Relaxed structures from a DFT study of interstitial Ta in SiC (P63mc); 4H polytype

They can include metastable forms, forms that only their symmetry keeps from distorting, and reference structures, such as a clean host or a free molecule. Many lattices were held, and may come from another functional. Learned potentials proposed many of the starting structures, and made any amorphous part.

A supercell with the defect (80 C, 80 Si and 1 Ta atoms, charge +3), relaxed in r2SCAN:
161
Lattice="-6.1558 10.6622 0 7.6948 -2.6655 -10.0772 -12.3116 -5.3311 0" pbc="T T T"
Si -3.079 -5.333 -10.073
Si 0.015 -5.323 -10.074
Si -4.619 -2.668 -10.068
Si -1.54 -2.671 -10.062
Si 1.537 -2.665 -10.075
Si -6.155 -0.001 -10.073
Si -3.079 0.001 -10.062
Si 0.001 -0.006 -10.066
Si -4.601 2.674 -10.074
Si -1.537 2.666 -10.072
C -7.56 2.743 -8.296
C -6.16 -5.336 -8.189
C -3.082 -5.346 -8.182
C -7.702 -2.667 -8.189
C -4.624 -2.669 -8.183
C -1.55 -2.675 -8.182
C 1.522 -2.662 -8.19
C 4.525 -2.62 -8.24
C -9.258 -0.039 -8.248
C -6.169 0.004 -8.182
C -3.084 -0.001 -8.181
C -0.011 -0.02 -8.184
C 3.071 -0.006 -8.195
Si -9.083 1.867 -8.177
C 1.532 2.562 -8.234
C -10.815 2.666 -8.248
C -4.6 2.672 -8.186
C -1.534 2.665 -8.184
C -6.144 5.342 -8.187
C -3.076 5.334 -8.191
C -0.003 5.33 -8.198
Si 1.497 4.252 -7.696
Si -0.184 7.171 -7.697
Si -4.622 -6.2 -7.55
Si -6.156 -3.554 -7.556
Si -3.085 -3.555 -7.552
Si -0.008 -3.549 -7.556
Si -7.682 -0.903 -7.551
Si -4.618 -0.893 -7.552
Si -1.551 -0.901 -7.553
Si 1.531 -0.893 -7.556
Si 4.599 -0.86 -7.561
Si -0.03 1.735 -7.557
Si 3.095 1.746 -7.56
Si -6.12 1.777 -7.559
Si -3.075 1.773 -7.554
Si -4.616 4.445 -7.553
Si -7.678 4.473 -7.559
Si -3.128 7.103 -7.561
Si -1.564 4.429 -7.549
Ta -10.493 1.049 -6.597
C -7.695 -6.216 -5.67
C -9.231 -3.558 -5.67
C -6.154 -3.552 -5.665
C -3.079 -3.551 -5.662
C -7.675 -0.903 -5.655
C -4.616 -0.889 -5.663
C -1.541 -0.889 -5.664
C 1.538 -0.889 -5.665
C -12.331 1.774 -5.65
C -6.163 1.78 -5.664
C -3.08 1.774 -5.663
C -0.001 1.779 -5.669
C -7.698 4.436 -5.664
C -4.619 4.444 -5.663
C -1.557 4.435 -5.661
C -10.776 4.47 -5.654
C -6.158 7.106 -5.664
C -3.077 7.107 -5.671
C -10.79 -0.901 -5.645
C -9.198 1.796 -5.371
Si -6.169 -5.311 -5.033
Si -7.685 -2.687 -5.033
Si -4.614 -2.663 -5.035
Si -1.539 -2.664 -5.044
Si -6.133 0.003 -5.03
Si -3.077 -0.003 -5.042
Si -0.003 -0.007 -5.046
Si 3.072 -0.005 -5.041
Si 1.542 2.627 -5.034
Si -7.628 2.704 -4.957
Si -4.608 2.671 -5.037
Si -1.547 2.654 -5.035
Si -6.15 5.335 -5.038
Si -3.091 5.333 -5.035
Si -0.075 5.287 -4.958
Si -9.219 5.351 -5.028
Si -4.623 7.998 -5.045
Si -1.569 8.018 -5.036
Si -9.125 -0.115 -4.859
Si -10.818 2.819 -4.859
C -9.225 -5.328 -3.157
C -10.767 -2.66 -3.155
C -7.691 -2.66 -3.154
C -4.617 -2.666 -3.151
C -3.08 -0.001 -3.156
C 0 0.001 -3.161
C -13.84 2.665 -3.155
C -4.611 2.668 -3.153
C -1.535 2.668 -3.154
C -12.304 5.33 -3.154
C -6.154 5.328 -3.152
C -3.072 5.331 -3.153
C -7.697 7.994 -3.159
C -4.614 7.994 -3.16
C -12.311 -0.001 -3.114
C -9.224 -0.023 -3.052
C -6.157 0.003 -3.149
C -10.784 2.685 -3.052
C -7.673 2.677 -3.096
C -9.229 5.33 -3.145
Si -6.159 8.882 -2.553
Si -10.771 -4.445 -2.544
Si -7.675 -4.432 -2.543
Si -12.311 -1.79 -2.505
Si -9.226 -1.812 -2.474
Si -6.149 -1.775 -2.517
Si -3.078 -1.778 -2.533
Si -13.86 0.892 -2.504
Si -10.778 0.884 -2.474
Si -7.668 0.896 -2.476
Si -4.616 0.893 -2.53
Si -1.544 0.891 -2.542
Si -15.388 3.554 -2.543
Si -12.335 3.577 -2.474
Si -9.21 3.572 -2.474
Si -6.134 3.557 -2.502
Si -3.074 3.553 -2.521
Si -10.767 6.224 -2.516
Si -7.689 6.221 -2.527
Si -4.613 6.213 -2.54
C -13.803 6.246 -0.668
C -6.163 8.88 -0.657
C -10.765 -4.437 -0.65
C -12.308 -1.781 -0.617
C -9.232 -1.79 -0.599
C -6.15 -1.77 -0.624
C -13.851 0.891 -0.617
C -10.774 0.887 -0.602
C -7.696 0.886 -0.602
C -4.631 0.896 -0.642
C -1.551 0.896 -0.649
C -6.15 3.54 -0.623
C -15.379 3.557 -0.648
C -12.318 3.561 -0.598
C -9.23 3.556 -0.599
C -3.074 3.554 -0.624
C -10.761 6.221 -0.623
C -7.691 6.214 -0.627
C -4.614 6.205 -0.647
C -9.236 8.887 -0.632
Si -3.103 0.012 -0.061
Si -0.015 0.003 -0.093
Si -6.154 5.305 -0.052
Si -15.324 5.368 -0.115
Si -4.621 7.982 -0.09
Si -4.613 2.664 -0.006
Si -1.539 2.668 -0.007
Si -3.074 5.327 -0.007
Si -10.774 7.996 -0.006
Si -7.7 7.994 -0.047
